Relaxed crystal structures

CaMnCl4 (Fdd2), relaxed in r2SCAN+U:
{"group": "Fdd2", "cell": {"a": 12.031, "b": 12.733, "c": 7.921}, "sites": [["Mn", "8a", 0, 0, 0], ["Ca", "8a", 0, 0, 0.4993], ["Cl", "16b", 0.1367, 0.1639, 0.015], ["Cl", "16b", 0.1345, 0.1704, 0.4829]]}

CdMnCl4 (Fdd2), relaxed in r2SCAN+U:
{"group": "Fdd2", "cell": {"a": 11.879, "b": 12.525, "c": 7.691}, "sites": [["Mn", "8a", 0, 0, 0], ["Cd", "8a", 0, 0, 0.5013], ["Cl", "16b", 0.1349, 0.1661, 0.0076], ["Cl", "16b", 0.1345, 0.1694, 0.4925]]}

MnSnCl4 (Fdd2), relaxed in r2SCAN+U:
{"group": "Fdd2", "cell": {"a": 11.968, "b": 13.097, "c": 8.159}, "sites": [["Mn", "8a", 0, 0, 0], ["Sn", "8a", 0, 0, 0.5001], ["Cl", "16b", 0.1356, 0.1636, 0.0278], ["Cl", "16b", 0.1315, 0.1768, 0.4775]]}
